Relaxed structures: F-43m InSb(100) on Pnma LaAsTe(101)

8 cells of InSb(100) on 3 of LaAsTe(101), with [001] along [010]; the film is strained by −0.2% and −3.9% in the plane and +2.4% along its normal. The learned potential PET-MAD placed the film on the substrate, for up to three pairs of terminations. DFT then relaxed up to 6 Å on each side of the interface, with the rest of the substrate held and the rest of the film rigid, and the same atoms of each slab alone.

The interface (48 As, 56 In, 48 La, 56 Sb and 48 Te atoms), relaxed in r2SCAN+rVV10:
256
Lattice="12.5501 0 0 0 13.0274 0 0 0 60.48" pbc="T T F"
Te 3.124 1.297 6.673
Te 7.308 1.297 6.673
Te 11.491 1.297 6.673
La 1.031 3.659 7.198
La 5.215 3.659 7.198
La 9.398 3.659 7.198
Te 1.055 6.737 7.912
Te 5.239 6.737 7.912
Te 9.422 6.737 7.912
As 3.126 10.321 8.734
As 7.309 10.321 8.734
As 11.492 10.321 8.734
La 1.04 12.833 8.773
La 5.223 12.833 8.773
La 9.407 12.833 8.773
As 3.119 4.44 9.299
As 7.302 4.44 9.299
As 11.486 4.44 9.299
As 1.038 2.943 9.983
As 5.221 2.943 9.983
As 9.405 2.943 9.983
La 3.142 7.63 10.211
La 7.326 7.63 10.211
La 11.509 7.63 10.211
As 1.037 10.194 10.262
As 5.221 10.194 10.262
As 9.404 10.194 10.262
Te 3.135 0.506 11.139
Te 7.319 0.506 11.139
Te 11.502 0.506 11.139
La 3.138 3.692 12.273
La 7.321 3.692 12.273
La 11.504 3.692 12.273
Te 1.046 6.168 12.33
Te 5.229 6.168 12.33
Te 9.413 6.168 12.33
Te 3.138 9.535 13.063
Te 7.321 9.535 13.063
Te 11.504 9.535 13.063
La 1.046 12.012 13.12
La 5.229 12.012 13.12
La 9.413 12.012 13.12
Te 1.046 2.138 14.223
Te 5.229 2.138 14.223
Te 9.413 2.138 14.223
As 3.138 5.563 15.04
As 7.321 5.563 15.04
As 11.504 5.563 15.04
La 1.046 8.066 15.078
La 5.229 8.066 15.078
La 9.413 8.066 15.078
As 3.138 12.712 15.524
As 7.321 12.712 15.524
As 11.504 12.712 15.524
As 1.046 11.23 16.15
As 5.229 11.23 16.15
As 9.413 11.23 16.15
La 3.138 2.849 16.596
La 7.321 2.849 16.596
La 11.504 2.849 16.596
As 1.046 5.352 16.634
As 5.229 5.352 16.634
As 9.413 5.352 16.634
Te 3.138 8.777 17.451
Te 7.321 8.777 17.451
Te 11.504 8.777 17.451
Te 1.046 1.379 18.611
Te 5.229 1.379 18.611
Te 9.413 1.379 18.611
La 3.138 11.931 18.554
La 7.321 11.931 18.554
La 11.504 11.931 18.554
Te 3.138 4.747 19.344
Te 7.321 4.747 19.344
Te 11.504 4.747 19.344
La 1.046 7.223 19.401
La 5.229 7.223 19.401
La 9.413 7.223 19.401
Te 1.046 10.376 20.504
Te 5.229 10.376 20.504
Te 9.413 10.376 20.504
As 3.138 0.774 21.321
As 7.321 0.774 21.321
As 11.504 0.774 21.321
La 1.046 3.278 21.359
La 5.229 3.278 21.359
La 9.413 3.278 21.359
As 3.138 7.924 21.805
As 7.321 7.924 21.805
As 11.504 7.924 21.805
As 1.046 6.442 22.431
As 5.229 6.442 22.431
As 9.413 6.442 22.431
As 1.046 0.564 22.915
As 5.229 0.564 22.915
As 9.413 0.564 22.915
La 3.138 11.088 22.877
La 7.321 11.088 22.877
La 11.504 11.088 22.877
Te 3.138 3.989 23.732
Te 7.321 3.989 23.732
Te 11.504 3.989 23.732
La 3.138 7.142 24.835
La 7.321 7.142 24.835
La 11.504 7.142 24.835
Te 1.046 9.618 24.892
Te 5.229 9.618 24.892
Te 9.413 9.618 24.892
Te 3.138 12.986 25.625
Te 7.321 12.986 25.625
Te 11.504 12.986 25.625
La 1.046 2.435 25.682
La 5.229 2.435 25.682
La 9.413 2.435 25.682
Te 1.059 5.587 26.734
Te 5.225 5.57 26.727
Te 9.412 5.594 26.727
As 3.145 8.998 27.608
As 7.316 9.028 27.575
As 11.52 9.04 27.583
La 5.213 11.526 27.7
La 9.448 11.536 27.693
La 1.046 11.555 27.737
As 3.138 3.083 28.113
As 7.319 3.106 28.075
As 11.498 3.111 28.083
As 5.208 1.621 28.723
As 9.417 1.656 28.702
As 1.038 1.602 28.78
La 7.297 6.336 29.012
La 11.515 6.372 29.013
La 3.168 6.288 29.053
As 1.074 8.844 29.201
As 5.229 8.84 29.194
As 9.4 8.872 29.169
Te 7.353 12.335 29.994
Te 3.164 12.312 30.135
Te 11.481 12.248 30.182
Te 1.028 4.735 30.844
Te 9.414 5.055 30.899
La 7.332 2.417 31.021
La 3.196 2.319 31.097
La 11.349 2.435 31.07
Te 5.268 4.793 31.082
In 1.086 11.732 32.165
In 7.344 11.811 32.8
In 7.499 5.412 33.19
Sb 2.801 9.822 33.412
Sb 9.335 10.04 33.519
Sb 5.489 0.757 33.557
In 1.195 5.52 33.611
Sb 11.734 7.372 33.618
Sb 12.307 0.754 33.685
Sb 5.778 7.528 33.669
Sb 9.152 3.192 33.867
Sb 3.123 3.636 34.121
In 4.086 11.713 35.154
In 10.621 11.949 35.203
In 10.561 5.386 35.331
In 1.044 8.724 35.366
In 7.57 8.824 35.433
In 7.257 1.924 35.523
In 4.544 5.689 35.485
In 1.274 2.126 35.619
Sb 5.833 10.364 37.018
Sb 2.846 0.382 37.088
Sb 9.058 0.425 37.054
Sb 5.89 3.804 37.097
Sb 12.123 3.799 37.08
Sb 9.001 7.014 37.057
Sb 2.676 7.093 37.059
Sb 12.098 10.371 37.06
In 4.31 2.143 38.728
In 10.585 2.143 38.728
In 1.173 5.4 38.728
In 7.448 5.4 38.728
In 4.31 8.657 38.728
In 10.585 8.657 38.728
In 1.173 11.914 38.728
In 7.448 11.914 38.728
Sb 5.879 0.515 40.399
Sb 12.154 0.515 40.399
Sb 2.741 3.772 40.399
Sb 9.017 3.772 40.399
Sb 5.879 7.029 40.399
Sb 12.154 7.029 40.399
Sb 2.741 10.285 40.399
Sb 9.017 10.285 40.399
In 1.173 2.143 42.071
In 7.448 2.143 42.071
In 4.31 5.4 42.071
In 10.585 5.4 42.071
In 1.173 8.657 42.071
In 7.448 8.657 42.071
In 4.31 11.914 42.071
In 10.585 11.914 42.071
Sb 2.741 0.515 43.742
Sb 9.017 0.515 43.742
Sb 5.879 3.772 43.742
Sb 12.154 3.772 43.742
Sb 2.741 7.029 43.742
Sb 9.017 7.029 43.742
Sb 5.879 10.285 43.742
Sb 12.154 10.285 43.742
In 4.31 2.143 45.413
In 10.585 2.143 45.413
In 1.173 5.4 45.413
In 7.448 5.4 45.413
In 4.31 8.657 45.413
In 10.585 8.657 45.413
In 1.173 11.914 45.413
In 7.448 11.914 45.413
Sb 5.879 0.515 47.085
Sb 12.154 0.515 47.085
Sb 2.741 3.772 47.085
Sb 9.017 3.772 47.085
Sb 5.879 7.029 47.085
Sb 12.154 7.029 47.085
Sb 2.741 10.285 47.085
Sb 9.017 10.285 47.085
In 1.173 2.143 48.756
In 7.448 2.143 48.756
In 4.31 5.4 48.756
In 10.585 5.4 48.756
In 1.173 8.657 48.756
In 7.448 8.657 48.756
In 4.31 11.914 48.756
In 10.585 11.914 48.756
Sb 2.757 0.505 50.41
Sb 9.032 0.505 50.41
Sb 5.861 3.78 50.41
Sb 12.136 3.78 50.41
Sb 2.757 7.019 50.41
Sb 9.032 7.019 50.41
Sb 5.861 10.294 50.41
Sb 12.136 10.294 50.41
In 4.305 2.147 52.118
In 10.58 2.147 52.118
In 1.17 5.401 52.103
In 7.445 5.401 52.103
In 4.305 8.661 52.118
In 10.58 8.661 52.118
In 1.17 11.915 52.103
In 7.445 11.915 52.103
Sb 6.196 0.823 53.836
Sb 12.472 0.823 53.836
Sb 2.441 3.489 53.842
Sb 8.716 3.489 53.842
Sb 6.196 7.337 53.836
Sb 12.472 7.337 53.836
Sb 2.441 10.003 53.842
Sb 8.716 10.003 53.842
In 4.319 5.412 53.861
In 10.594 5.412 53.861
In 4.319 11.926 53.861
In 10.594 11.926 53.861

The strained slab of F-43m InSb(100) alone (56 In and 56 Sb atoms), relaxed in r2SCAN+rVV10:
112
Lattice="12.5501 0 0 0 13.0274 0 0 0 33.6" pbc="T T F"
In 1.18 5.378 6.537
In 7.455 5.379 6.537
In 1.181 11.892 6.536
In 7.457 11.893 6.537
Sb 5.579 0.782 6.673
Sb 11.854 0.782 6.672
Sb 3.057 3.46 6.672
Sb 9.332 3.46 6.671
Sb 5.578 7.296 6.673
Sb 11.854 7.296 6.674
Sb 3.057 9.974 6.67
Sb 9.332 9.974 6.671
In 1.181 2.121 8.42
In 7.456 2.121 8.42
In 4.317 5.377 8.443
In 10.592 5.377 8.443
In 1.182 8.636 8.42
In 7.456 8.635 8.42
In 4.317 11.891 8.442
In 10.593 11.891 8.442
Sb 2.739 0.491 10.118
Sb 9.014 0.491 10.118
Sb 5.901 3.755 10.118
Sb 12.176 3.755 10.118
Sb 2.738 7.005 10.118
Sb 9.014 7.005 10.118
Sb 5.901 10.269 10.118
Sb 12.176 10.269 10.118
In 4.319 2.124 11.776
In 10.594 2.124 11.776
In 1.181 5.381 11.776
In 7.457 5.381 11.776
In 4.319 8.638 11.776
In 10.594 8.638 11.776
In 1.181 11.895 11.776
In 7.457 11.895 11.776
Sb 5.888 0.496 13.447
Sb 12.163 0.496 13.447
Sb 2.75 3.753 13.447
Sb 9.025 3.753 13.447
Sb 5.888 7.01 13.447
Sb 12.163 7.01 13.447
Sb 2.75 10.267 13.447
Sb 9.025 10.267 13.447
In 1.181 2.124 15.119
In 7.457 2.124 15.119
In 4.319 5.381 15.119
In 10.594 5.381 15.119
In 1.181 8.638 15.119
In 7.457 8.638 15.119
In 4.319 11.895 15.119
In 10.594 11.895 15.119
Sb 2.75 0.496 16.79
Sb 9.025 0.496 16.79
Sb 5.888 3.753 16.79
Sb 12.163 3.753 16.79
Sb 2.75 7.01 16.79
Sb 9.025 7.01 16.79
Sb 5.888 10.267 16.79
Sb 12.163 10.267 16.79
In 4.319 2.124 18.462
In 10.594 2.124 18.462
In 1.181 5.381 18.462
In 7.457 5.381 18.462
In 4.319 8.638 18.462
In 10.594 8.638 18.462
In 1.181 11.895 18.462
In 7.457 11.895 18.462
Sb 5.888 0.496 20.133
Sb 12.163 0.496 20.133
Sb 2.75 3.753 20.133
Sb 9.025 3.753 20.133
Sb 5.888 7.01 20.133
Sb 12.163 7.01 20.133
Sb 2.75 10.267 20.133
Sb 9.025 10.267 20.133
In 1.181 2.124 21.804
In 7.457 2.124 21.804
In 4.319 5.381 21.804
In 10.594 5.381 21.804
In 1.181 8.638 21.804
In 7.457 8.638 21.804
In 4.319 11.895 21.804
In 10.594 11.895 21.804
Sb 2.766 0.486 23.459
Sb 9.041 0.486 23.459
Sb 5.87 3.761 23.459
Sb 12.145 3.761 23.459
Sb 2.766 7 23.459
Sb 9.041 7 23.459
Sb 5.87 10.275 23.459
Sb 12.145 10.275 23.459
In 4.314 2.128 25.167
In 10.589 2.128 25.167
In 1.179 5.383 25.151
In 7.454 5.383 25.151
In 4.314 8.642 25.167
In 10.589 8.642 25.167
In 1.179 11.896 25.151
In 7.454 11.896 25.151
Sb 6.205 0.804 26.885
Sb 12.48 0.804 26.885
Sb 2.45 3.47 26.89
Sb 8.725 3.47 26.89
In 4.328 5.393 26.909
In 10.603 5.393 26.909
Sb 6.205 7.318 26.885
Sb 12.48 7.318 26.885
Sb 2.45 9.984 26.89
Sb 8.725 9.984 26.89
In 4.328 11.907 26.909
In 10.603 11.907 26.909

The interface (48 As, 56 In, 48 La, 56 Sb and 48 Te atoms), relaxed in r2SCAN+rVV10:
256
Lattice="12.5501 0 0 0 13.0274 0 0 0 64" pbc="T T F"
Te 3.124 1.297 7.584
Te 7.308 1.297 7.584
Te 11.491 1.297 7.584
La 1.031 3.659 8.109
La 5.215 3.659 8.109
La 9.398 3.659 8.109
Te 1.055 6.737 8.823
Te 5.239 6.737 8.823
Te 9.422 6.737 8.823
As 3.126 10.321 9.645
As 7.309 10.321 9.645
As 11.492 10.321 9.645
La 1.04 12.833 9.684
La 5.223 12.833 9.684
La 9.407 12.833 9.684
As 3.119 4.44 10.21
As 7.302 4.44 10.21
As 11.486 4.44 10.21
As 1.038 2.943 10.894
As 5.221 2.943 10.894
As 9.405 2.943 10.894
La 3.142 7.63 11.122
La 7.326 7.63 11.122
La 11.509 7.63 11.122
As 1.037 10.194 11.173
As 5.221 10.194 11.173
As 9.404 10.194 11.173
Te 3.135 0.506 12.05
Te 7.319 0.506 12.05
Te 11.502 0.506 12.05
La 3.138 3.692 13.184
La 7.321 3.692 13.184
La 11.504 3.692 13.184
Te 1.046 6.168 13.241
Te 5.229 6.168 13.241
Te 9.413 6.168 13.241
Te 3.138 9.535 13.974
Te 7.321 9.535 13.974
Te 11.504 9.535 13.974
La 1.046 12.012 14.031
La 5.229 12.012 14.031
La 9.413 12.012 14.031
Te 1.046 2.138 15.134
Te 5.229 2.138 15.134
Te 9.413 2.138 15.134
As 3.138 5.563 15.951
As 7.321 5.563 15.951
As 11.504 5.563 15.951
La 1.046 8.066 15.989
La 5.229 8.066 15.989
La 9.413 8.066 15.989
As 3.138 12.712 16.435
As 7.321 12.712 16.435
As 11.504 12.712 16.435
As 1.046 11.23 17.061
As 5.229 11.23 17.061
As 9.413 11.23 17.061
La 3.138 2.849 17.507
La 7.321 2.849 17.507
La 11.504 2.849 17.507
As 1.046 5.352 17.545
As 5.229 5.352 17.545
As 9.413 5.352 17.545
Te 3.138 8.777 18.362
Te 7.321 8.777 18.362
Te 11.504 8.777 18.362
Te 1.046 1.379 19.522
Te 5.229 1.379 19.522
Te 9.413 1.379 19.522
La 3.138 11.931 19.465
La 7.321 11.931 19.465
La 11.504 11.931 19.465
Te 3.138 4.747 20.255
Te 7.321 4.747 20.255
Te 11.504 4.747 20.255
La 1.046 7.223 20.312
La 5.229 7.223 20.312
La 9.413 7.223 20.312
Te 1.046 10.376 21.415
Te 5.229 10.376 21.415
Te 9.413 10.376 21.415
As 3.138 0.774 22.232
As 7.321 0.774 22.232
As 11.504 0.774 22.232
La 1.046 3.278 22.27
La 5.229 3.278 22.27
La 9.413 3.278 22.27
As 3.138 7.924 22.716
As 7.321 7.924 22.716
As 11.504 7.924 22.716
As 1.046 6.442 23.342
As 5.229 6.442 23.342
As 9.413 6.442 23.342
As 1.046 0.564 23.826
As 5.229 0.564 23.826
As 9.413 0.564 23.826
La 3.138 11.088 23.788
La 7.321 11.088 23.788
La 11.504 11.088 23.788
Te 3.138 3.989 24.643
Te 7.321 3.989 24.643
Te 11.504 3.989 24.643
La 3.138 7.142 25.746
La 7.321 7.142 25.746
La 11.504 7.142 25.746
Te 1.046 9.618 25.803
Te 5.229 9.618 25.803
Te 9.413 9.618 25.803
Te 3.138 12.986 26.536
Te 7.321 12.986 26.536
Te 11.504 12.986 26.536
La 1.046 2.435 26.593
La 5.229 2.435 26.593
La 9.413 2.435 26.593
Te 5.255 5.6 27.711
Te 1.057 5.623 27.782
Te 9.434 5.637 27.753
As 7.265 9.004 28.518
As 11.187 9.088 28.531
La 1.01 11.383 28.558
La 5.224 11.511 28.608
La 9.387 11.592 28.597
As 3.301 8.929 28.681
As 3.178 3.121 28.903
As 7.339 3.192 28.925
As 11.474 3.191 28.914
As 1.125 1.577 29.549
As 5.264 1.65 29.522
As 9.44 1.71 29.565
La 7.329 6.307 30.134
La 11.566 6.532 30.132
As 9.31 8.894 30.105
La 3.249 6.25 30.154
As 5.347 8.83 30.203
As 1.47 8.809 30.441
Te 3.028 12.341 30.75
Te 11.587 12.356 30.887
Te 7.296 11.992 31.316
La 3.202 2.301 31.768
La 7.349 2.361 31.828
La 11.653 2.473 31.802
Te 9.522 4.893 32.056
Te 1.06 4.982 32.253
Te 5.258 4.777 32.361
Sb 3.052 8.606 32.593
In 9.809 11.415 32.999
Sb 5.385 12.904 33.185
Sb 10.429 8.667 33.298
In 7.543 7.587 33.545
Sb 9.568 1.244 33.743
In 1.33 1.244 34.219
In 1.359 7.157 34.333
In 4.086 10.611 34.375
In 3.702 3.412 34.753
In 10.046 3.87 34.923
In 7.309 0.38 35.195
Sb 11.943 8.69 35.767
Sb 5.897 8.919 35.799
Sb 8.484 5.901 35.965
Sb 2.409 12.238 35.979
Sb 12.155 2.491 36.174
Sb 2.825 5.658 36.189
Sb 9.246 11.668 36.196
Sb 5.788 2.381 36.352
In 10.374 7.206 37.647
In 0.921 10.469 37.624
In 10.44 0.746 37.683
In 4.365 7.456 37.696
In 7.246 10.469 37.739
In 4.071 0.666 37.758
In 1.128 4.146 37.802
In 7.372 4.12 37.813
Sb 2.581 2.38 39.402
Sb 8.856 2.38 39.402
Sb 5.719 5.636 39.402
Sb 11.994 5.636 39.402
Sb 2.581 8.893 39.402
Sb 8.856 8.893 39.402
Sb 5.719 12.15 39.402
Sb 11.994 12.15 39.402
In 1.012 0.751 41.073
In 7.287 0.751 41.073
In 4.15 4.008 41.073
In 10.425 4.008 41.073
In 1.012 7.265 41.073
In 7.287 7.265 41.073
In 4.15 10.522 41.073
In 10.425 10.522 41.073
Sb 5.719 2.38 42.745
Sb 11.994 2.38 42.745
Sb 2.581 5.636 42.745
Sb 8.856 5.636 42.745
Sb 5.719 8.893 42.745
Sb 11.994 8.893 42.745
Sb 2.581 12.15 42.745
Sb 8.856 12.15 42.745
In 4.15 0.751 44.416
In 10.425 0.751 44.416
In 1.012 4.008 44.416
In 7.287 4.008 44.416
In 4.15 7.265 44.416
In 10.425 7.265 44.416
In 1.012 10.522 44.416
In 7.287 10.522 44.416
Sb 2.581 2.38 46.087
Sb 8.856 2.38 46.087
Sb 5.719 5.636 46.087
Sb 11.994 5.636 46.087
Sb 2.581 8.893 46.087
Sb 8.856 8.893 46.087
Sb 5.719 12.15 46.087
Sb 11.994 12.15 46.087
In 1.012 0.751 47.759
In 7.287 0.751 47.759
In 4.15 4.008 47.759
In 10.425 4.008 47.759
In 1.012 7.265 47.759
In 7.287 7.265 47.759
In 4.15 10.522 47.759
In 10.425 10.522 47.759
Sb 5.719 2.38 49.43
Sb 11.994 2.38 49.43
Sb 2.581 5.636 49.43
Sb 8.856 5.636 49.43
Sb 5.719 8.893 49.43
Sb 11.994 8.893 49.43
Sb 2.581 12.15 49.43
Sb 8.856 12.15 49.43
In 4.142 0.727 51.104
In 10.417 0.727 51.104
In 1.012 4.035 51.084
In 7.287 4.035 51.084
In 4.142 7.241 51.104
In 10.417 7.241 51.104
In 1.012 10.548 51.084
In 7.287 10.548 51.084
Sb 2.605 2.422 52.761
Sb 8.88 2.422 52.761
Sb 5.764 5.666 52.814
Sb 12.039 5.666 52.814
Sb 2.605 8.936 52.761
Sb 8.88 8.936 52.761
Sb 5.764 12.179 52.814
Sb 12.039 12.179 52.814
In 0.679 1.188 54.373
In 6.955 1.188 54.373
In 4.573 3.653 54.364
In 10.848 3.653 54.364
In 0.679 7.701 54.373
In 6.955 7.701 54.373
In 4.573 10.166 54.364
In 10.848 10.166 54.364
Sb 5.528 2.202 56.477
Sb 11.803 2.202 56.477
Sb 5.528 8.716 56.477
Sb 11.803 8.716 56.477

The strained slab of F-43m InSb(100) alone (56 In and 56 Sb atoms), relaxed in r2SCAN+rVV10:
112
Lattice="12.5501 0 0 0 13.0274 0 0 0 38.4" pbc="T T F"
Sb 1.79 8.989 7.337
Sb 9.083 1.467 7.433
Sb 11.607 9.641 8.046
In 10.924 12.465 8.341
Sb 4.633 12.556 8.258
In 0.826 0.78 9.001
In 8.365 8.482 8.985
In 3.832 10 9.086
In 3.243 2.458 9.165
In 7.183 0.353 9.31
In 9.91 3.288 9.433
In 1.427 7.322 9.537
Sb 8.716 5.695 10.396
Sb 5.804 2.461 10.618
Sb 2.935 5.264 10.563
Sb 5.771 8.648 10.609
Sb 2.779 12.39 10.632
Sb 9.051 11.775 10.681
Sb 11.984 8.89 10.778
Sb 12.043 2.366 10.969
In 7.364 4.093 12.33
In 10.299 7.081 12.318
In 4.139 7.162 12.343
In 7.2 10.392 12.341
In 1.13 10.577 12.319
In 10.326 0.613 12.367
In 4.363 0.891 12.423
In 1.139 4.111 12.392
Sb 2.61 2.356 14.025
Sb 8.885 2.356 14.025
Sb 5.748 5.613 14.025
Sb 12.023 5.613 14.025
Sb 2.61 8.87 14.025
Sb 8.885 8.87 14.025
Sb 5.748 12.126 14.025
Sb 12.023 12.126 14.025
In 1.041 0.728 15.696
In 7.316 0.728 15.696
In 4.179 3.984 15.696
In 10.454 3.984 15.696
In 1.041 7.241 15.696
In 7.316 7.241 15.696
In 4.179 10.498 15.696
In 10.454 10.498 15.696
Sb 5.748 2.356 17.368
Sb 12.023 2.356 17.368
Sb 2.61 5.613 17.368
Sb 8.885 5.613 17.368
Sb 5.748 8.87 17.368
Sb 12.023 8.87 17.368
Sb 2.61 12.126 17.368
Sb 8.885 12.126 17.368
In 4.179 0.728 19.039
In 10.454 0.728 19.039
In 1.041 3.984 19.039
In 7.316 3.984 19.039
In 4.179 7.241 19.039
In 10.454 7.241 19.039
In 1.041 10.498 19.039
In 7.316 10.498 19.039
Sb 2.61 2.356 20.71
Sb 8.885 2.356 20.71
Sb 5.748 5.613 20.71
Sb 12.023 5.613 20.71
Sb 2.61 8.87 20.71
Sb 8.885 8.87 20.71
Sb 5.748 12.126 20.71
Sb 12.023 12.126 20.71
In 1.041 0.728 22.382
In 7.316 0.728 22.382
In 4.179 3.984 22.382
In 10.454 3.984 22.382
In 1.041 7.241 22.382
In 7.316 7.241 22.382
In 4.179 10.498 22.382
In 10.454 10.498 22.382
Sb 5.748 2.356 24.053
Sb 12.023 2.356 24.053
Sb 2.61 5.613 24.053
Sb 8.885 5.613 24.053
Sb 5.748 8.87 24.053
Sb 12.023 8.87 24.053
Sb 2.61 12.126 24.053
Sb 8.885 12.126 24.053
In 4.171 0.703 25.727
In 10.446 0.703 25.727
In 1.041 4.011 25.706
In 7.316 4.011 25.706
In 4.171 7.217 25.727
In 10.446 7.217 25.727
In 1.041 10.525 25.706
In 7.316 10.525 25.706
Sb 2.634 2.399 27.384
Sb 8.909 2.399 27.384
Sb 5.793 5.642 27.437
Sb 12.068 5.642 27.437
Sb 2.634 8.912 27.384
Sb 8.909 8.912 27.384
Sb 5.793 12.156 27.437
Sb 12.068 12.156 27.437
In 0.709 1.164 28.996
In 6.984 1.164 28.996
In 4.602 3.629 28.987
In 10.877 3.629 28.987
In 0.709 7.678 28.996
In 6.984 7.678 28.996
In 4.602 10.143 28.987
In 10.877 10.143 28.987
Sb 5.557 2.178 31.1
Sb 11.832 2.178 31.1
Sb 5.557 8.692 31.1
Sb 11.832 8.692 31.1
